Relaxed surfaces of La2HfN2O2 (Pbam)

Miller indices refer to the conventional cell with roughly a = 6.0 Å, b = 10.2 Å, c = 3.4 Å. A slab's termination, or an adsorbate's site, needn't be the most stable one. Unless it was free, the lattice is the bulk crystal's, which may come from another functional.

A (111) slab (8 Hf, 16 La, 16 N and 16 O atoms), relaxed in r2SCAN:
56
Lattice="6.9095 0 0 1.7294 10.6677 0 0 0 26.124" pbc="T T F"
La 2.057 8.002 7.831
O 0.878 2.452 7.955
N 3.763 3.999 8.211
La 5.43 2.413 8.35
N 8.053 9.935 8.278
O 6.783 7.442 8.631
La 4.786 5.941 8.911
N 4.042 8.74 8.867
O 3.737 0.723 9.037
Hf 1.785 3.947 9.002
Hf 6.081 9.402 9.036
La 1.302 0.458 9.147
O 2.346 5.957 9.64
N 6.573 4.421 9.765
O 6.182 1.525 10.644
N 2.045 3.072 10.804
La 7.401 6.799 10.881
N 6.296 9.184 11.042
La 3.775 1.512 11.322
O 4.947 6.583 11.45
Hf 6.8 3.293 11.612
O 3.598 10.532 11.687
Hf 4.328 8.551 11.8
La 3.163 5.002 11.937
La 8.129 10.242 12.193
N 2.272 7.915 12.302
N 4.84 3.469 12.545
O 7.578 5.025 12.621
O 4.504 0.604 13.503
N 7.241 2.16 13.579
N 4.63 8.382 13.822
La 5.682 6.055 13.931
La 2.009 0.627 14.187
Hf 2.574 7.745 14.324
O 3.303 5.764 14.436
Hf 5.281 2.336 14.512
O 1.955 9.713 14.674
La 1.397 4.117 14.802
N 7.514 7.113 15.082
La 6.41 9.498 15.243
N 3.127 2.557 15.32
O 5.9 4.104 15.48
N 5.508 1.208 16.359
O 4.555 10.34 16.484
La 3.869 5.171 16.977
Hf 3.387 1.683 17.122
O 1.435 4.906 17.087
Hf 7.729 6.895 17.088
La 2.115 10.355 17.213
N 2.86 7.557 17.257
O 7.028 8.854 17.493
La 6.652 3.216 17.774
N 5.757 6.361 17.846
N 1.409 1.63 17.913
O 4.294 3.177 18.169
La 4.844 8.295 18.293

A (101) slab (8 Hf, 16 La, 16 N and 16 O atoms), relaxed in r2SCAN:
56
Lattice="6.9095 0 0 0 10.2392 0 0 0 27.7198" pbc="T T F"
N 3.788 4.742 8.294
La 4.701 6.672 8.338
O 0.902 3.25 8.374
La 5.49 3.169 8.716
Hf 1.725 5.025 8.978
O 2.411 7.06 9.059
N 6.602 5.747 9.4
N 6.353 0.357 9.561
O 3.735 1.891 9.836
La 0.512 8.46 9.799
La 1.312 1.701 10.133
Hf 4.435 0.056 10.468
O 4.99 8.244 10.521
N 1.972 4.715 10.938
N 2.334 9.693 10.955
O 6.169 3.225 11.133
La 3.089 7.026 11.438
Hf 6.802 5.194 11.622
La 3.784 3.446 11.761
O 0.646 7.156 12.024
N 4.684 0.401 12.432
N 4.839 5.613 12.437
O 1.902 1.948 12.643
La 5.742 8.448 12.986
La 6.411 1.782 13.226
Hf 2.519 10.222 13.153
O 3.257 8.279 13.587
N 0.306 4.713 13.78
N 0.547 9.832 13.939
O 4.505 3.159 14.132
La 1.35 6.902 14.494
Hf 5.243 5.102 14.567
La 2.02 3.329 14.734
O 5.859 7.067 15.076
N 2.923 0.494 15.283
N 3.078 5.521 15.287
O 0.206 2.036 15.695
La 3.978 8.565 15.958
Hf 0.96 0.074 16.098
La 4.673 1.906 16.281
O 1.593 8.344 16.587
N 5.428 4.573 16.764
N 5.789 9.835 16.781
O 2.772 3.125 17.199
Hf 3.327 5.176 17.252
La 6.45 6.821 17.587
La 0.34 3.34 17.921
O 4.027 7.01 17.884
N 1.409 5.477 18.158
N 1.159 0.627 18.32
O 5.35 1.94 18.66
Hf 6.037 10.145 18.742
La 2.271 8.289 19.004
O 6.86 8.369 19.346
La 3.061 1.552 19.381
N 3.974 9.862 19.426
